Relaxed structures from a DFT study of these cases:
- the sublimation Al2(C5H8N3)2(Me)4(s) → Al2(C5H8N3)2(Me)4(g) (C5H8N3 has SMILES C1CN2CC[N-]C2=N1); molecular crystal, 2 formula units per primitive cell, an ordered model of a disordered crystal
- the sublimation 1/2 Al2(C5H8N3)2(Me)4(s) → AlC7H14N3(g) (C5H8N3 has SMILES C1CN2CC[N-]C2=N1); molecular crystal, 2 formula units per primitive cell, an ordered model of a disordered crystal
- solid Al2(C5H8N3)2(Me)4 (C5H8N3 has SMILES C1CN2CC[N-]C2=N1); molecular crystal, 2 formula units per primitive cell, an ordered model of a disordered crystal
- gaseous Al2(C5H8N3)2(Me)4 (C5H8N3 has SMILES C1CN2CC[N-]C2=N1); 2 formula units per primitive cell, an ordered model of a disordered crystal
- gaseous AlC7H14N3, the monomer of Al2(C5H8N3)2(Me)4 (C5H8N3 has SMILES C1CN2CC[N-]C2=N1); 2 formula units per primitive cell, an ordered model of a disordered crystal

They can include metastable forms, forms that only their symmetry keeps from distorting, and reference structures, such as a clean host or a free molecule. Many lattices were held, and may come from another functional.

The crystal (AlC7H14N3), relaxed in rev-vdW-DF2 with the lattice free:
{"group": "P-1", "cell": {"a": 8.321, "b": 10.094, "c": 12.272, "alpha": 100.86, "beta": 104.23, "gamma": 113.82}, "sites": [["Al", "2i", 0.2146, 0.051, 0.8483], ["Al", "2i", 0.2678, 0.4131, 0.7401], ["C", "2i", 0.0528, 0.9103, 0.3486], ["C", "2i", 0.0962, 0.7619, 0.4574], ["C", "2i", 0.1728, 0.1386, 0.3183], ["C", "2i", 0.1781, 0.8414, 0.8401], ["C", "2i", 0.1969, 0.5464, 0.2084], ["C", "2i", 0.239, 0.7887, 0.1492], ["C", "2i", 0.2403, 0.1765, 0.003], ["C", "2i", 0.2534, 0.9277, 0.5224], ["C", "2i", 0.2572, 0.4949, 0.8968], ["C", "2i", 0.295, 0.5517, 0.6416], ["C", "2i", 0.2978, 0.1539, 0.4402], ["C", "2i", 0.3591, 0.5159, 0.2655], ["C", "2i", 0.4298, 0.9205, 0.1666], ["C", "2i", 0.4775, 0.7336, 0.2198], ["H", "2i", 0.0274, 0.711, 0.5158], ["H", "2i", 0.0591, 0.7792, 0.8671], ["H", "2i", 0.0928, 0.5235, 0.2523], ["H", "2i", 0.1072, 0.1311, 0.0203], ["H", "2i", 0.1229, 0.4779, 0.1127], ["H", "2i", 0.1351, 0.2313, 0.3222], ["H", "2i", 0.1462, 0.412, 0.9192], ["H", "2i", 0.1468, 0.8282, 0.1786], ["H", "2i", 0.1487, 0.7701, 0.75], ["H", "2i", 0.1521, 0.6886, 0.4206], ["H", "2i", 0.1645, 0.714, 0.055], ["H", "2i", 0.1697, 0.5687, 0.615], ["H", "2i", 0.2241, 0.9861, 0.5951], ["H", "2i", 0.2299, 0.5933, 0.8971], ["H", "2i", 0.2435, 0.1383, 0.2528], ["H", "2i", 0.2651, 0.2065, 0.5139], ["H", "2i", 0.2856, 0.2979, 0.0117], ["H", "2i", 0.3015, 0.8408, 0.8989], ["H", "2i", 0.3168, 0.5104, 0.5589], ["H", "2i", 0.3298, 0.3982, 0.2239], ["H", "2i", 0.3476, 0.1737, 0.0754], ["H", "2i", 0.388, 0.5364, 0.3619], ["H", "2i", 0.3914, 0.5379, 0.9704], ["H", "2i", 0.3935, 0.9365, 0.5587], ["H", "2i", 0.4154, 0.6669, 0.6926], ["H", "2i", 0.4265, 0.9594, 0.0888], ["H", "2i", 0.449, 0.2196, 0.4569], ["H", "2i", 0.4743, 0.0201, 0.2445], ["N", "2i", 0.0014, 0.9873, 0.2823], ["N", "2i", 0.0401, 0.2267, 0.6407], ["N", "2i", 0.2384, 0.9925, 0.426], ["N", "2i", 0.3019, 0.7085, 0.2229], ["N", "2i", 0.4377, 0.1449, 0.8123], ["N", "2i", 0.4762, 0.3716, 0.7538]]}

A free molecule (2 Al, 14 C, 28 H and 6 N atoms), relaxed in rev-vdW-DF2:
50
pbc="F F F"
H -4.422 0.327 2.315
H -3.274 1.669 2.657
H 1.945 -3.994 -2.2
H 0.46 -3.087 -2.656
H -3.287 2.914 0.437
H -4.423 1.906 -0.532
H 1.47 -1.063 -3.838
H 3.232 -1.404 -3.684
H -1.992 -0.164 3.613
H -2.684 -1.352 2.478
H -0.131 -3.646 -0.357
H 1.573 -3.643 0.165
H -2.025 2.753 -1.663
H -2.647 1.111 -1.989
H 3.566 0.437 -2.136
H 2.263 1.147 -3.134
H 2.521 0.23 1.839
H 2.661 -1.244 2.819
H 1.752 0.148 3.431
H -0.603 -2.73 3.624
H 0.475 -3.677 2.603
H -1.185 -3.355 2.072
H 0.886 3.692 1.002
H 2.374 2.732 1.008
H 0.942 2.141 1.864
H 0.187 2.567 -3.225
H 1.606 3.399 -2.56
H -0.007 3.928 -2.105
C -1.711 0.616 0.615
C 1.434 -1.04 -1.044
N -3.084 0.82 0.725
N 2.057 -1.875 -1.967
N -1.195 -0.079 1.625
N 0.729 -1.697 -0.124
N -1.169 1.208 -0.451
N 1.609 0.256 -1.3
C -3.4 0.693 2.143
C 1.315 -3.13 -1.947
C -3.404 1.962 -0.124
C 2.338 -1.063 -3.144
C -2.318 -0.316 2.574
C 0.834 -3.139 -0.485
C -2.31 1.803 -1.195
C 2.521 0.31 -2.474
C 1.968 -0.437 2.519
C -0.311 -2.901 2.572
C 1.274 2.658 0.95
C 0.597 3.025 -2.307
Al 0.352 -1.237 1.715
Al 0.64 1.824 -0.724

A free molecule (1 Al, 7 C, 14 H and 3 N atoms), relaxed in rev-vdW-DF2:
25
pbc="F F F"
H 1.709 -1.513 -2.528
H 0.7 -2.927 -2.961
H 1.364 -2.728 -1.311
H -3.159 -1.702 -1.42
H -2.581 -2.1 -3.049
H -2.89 -0.411 -2.595
H 3.268 -0.017 1.961
H 3.256 1.419 0.907
H 1.204 0.654 3.088
H 1.836 2.292 2.69
H -2.483 0.459 0.307
H -1.676 1.864 -0.446
H -1.352 2.433 1.881
H -1.2 0.709 2.373
N 1.873 -0.097 0.347
C 0.694 0.426 0.362
N -0.462 0.107 -0.323
N 0.456 1.468 1.278
Al -0.64 -1.186 -1.598
C 0.922 -2.196 -2.169
C -2.487 -1.371 -2.231
C 2.614 0.652 1.382
C 1.527 1.327 2.263
C -1.525 0.99 0.214
C -0.968 1.449 1.575

A free molecule (1 Al, 7 C, 14 H and 3 N atoms), relaxed in rev-vdW-DF2:
25
pbc="F F F"
H -3.258 1.356 -2.049
H -2.249 2.806 -1.929
H -3.028 2.147 -0.474
H 0.65 0.884 -3.112
H -0.358 -0.563 -3.231
H 1.04 -0.547 -2.137
H 2.182 1.929 0.315
H 1.451 2.193 1.918
H 2.581 -0.418 0.742
H 2.583 0.119 2.455
H -1.061 -2.73 -0.07
H -1.687 -2.315 1.545
H 0.604 -2.724 2.22
H 1.237 -2.349 0.583
N 0.159 1.263 0.506
C -0.177 0.047 0.923
N -1.162 -0.636 0.349
N 0.712 -0.638 1.721
Al -0.948 0.748 -1.074
C -2.519 1.87 -1.411
C 0.205 0.066 -2.52
C 1.505 1.495 1.065
C 1.987 0.083 1.533
C -0.951 -2.032 0.773
C 0.501 -2.053 1.357
